Relaxed structures: In0.625Ga0.375As/In0.4375Al0.3125Ga0.25As on InP(001)

Each layer is strained to the substrate's lattice, and an alloy is one quasirandom cell.

A superlattice of the two layers (Al9As48Ga12In27), relaxed in r2SCAN:
96
Lattice="8.3226 0 0 0 8.3226 0 0 0 35.2917" pbc="T T T"
In 0.001 4.207 0.716
Ga 4.164 4.204 0.71
In 4.16 8.28 0.722
In 8.321 8.272 0.716
As 2.192 4.192 2.176
As 6.134 4.189 2.155
As 2.077 8.302 2.296
As 6.243 8.304 2.277
In 2.121 2.123 3.789
In 6.204 2.124 3.756
In 2.123 6.207 3.837
In 6.203 6.206 3.802
As 8.302 2.191 5.3
As 8.302 6.137 5.331
As 4.185 2.081 5.415
As 4.186 6.246 5.447
Ga 4.203 0.008 6.788
In 8.278 0.009 6.765
Ga 4.191 4.157 6.769
Ga 8.277 4.158 6.755
As 2.071 4.16 8.031
As 2.182 0.004 8.14
As 6.234 4.16 8.202
As 6.137 0.003 8.312
In 2.112 2.12 9.636
Ga 6.203 2.117 9.635
In 2.112 6.205 9.636
Ga 6.203 6.208 9.637
As 8.221 2.081 11.023
As 8.221 6.244 11.032
As 4.258 2.185 11.137
As 4.258 6.14 11.147
In 4.2 0.008 12.605
In 8.28 0.007 12.6
Ga 4.212 4.156 12.594
In 8.29 4.156 12.596
As 2.196 4.146 14.002
As 2.078 0.017 14.123
As 6.14 4.146 14.092
As 6.242 0.016 14.212
In 2.123 6.205 15.617
In 2.124 2.12 15.677
In 6.204 2.12 15.734
In 6.204 6.206 15.678
As 0.016 2.19 17.238
As 0.018 6.128 17.156
As 4.146 6.241 17.276
As 4.15 2.079 17.358
Al 0.009 4.195 18.636
Al 4.154 4.195 18.644
In 0.01 8.288 18.644
Al 4.156 8.286 18.652
As 2.081 4.255 19.986
As 6.242 4.253 19.98
As 2.194 8.232 20.103
As 6.136 8.227 20.095
In 2.118 2.119 21.515
In 6.207 2.115 21.511
Al 2.106 6.205 21.477
Ga 6.205 6.201 21.493
As 0.012 6.235 22.789
As 4.138 6.132 22.903
As 0 2.074 23.008
As 4.163 2.184 23.121
In 0.027 4.221 24.464
Ga 4.147 4.22 24.467
In 0.027 8.25 24.466
In 4.14 8.259 24.466
As 6.143 4.269 25.883
As 2.191 4.173 25.972
As 6.244 8.213 25.993
As 2.085 8.316 26.084
Al 2.12 2.112 27.39
In 6.209 2.112 27.379
Ga 2.117 6.212 27.371
Ga 6.205 6.207 27.369
As 0 6.131 28.662
As 0.1 2.187 28.793
As 4.161 6.238 28.777
As 4.066 2.078 28.909
Al 0.018 4.209 30.174
Al 4.144 4.206 30.182
In 0.019 8.271 30.182
Al 4.146 8.272 30.191
As 2.081 4.286 31.538
As 6.242 4.257 31.501
As 6.136 8.227 31.617
As 2.194 8.21 31.656
In 2.116 2.121 33.027
In 6.207 2.117 33.027
Ga 6.206 6.203 33.025
Al 2.107 6.209 33.06
As 8.315 6.238 34.349
As 0.002 2.078 34.522
As 4.162 6.138 34.462
As 4.16 2.185 34.634
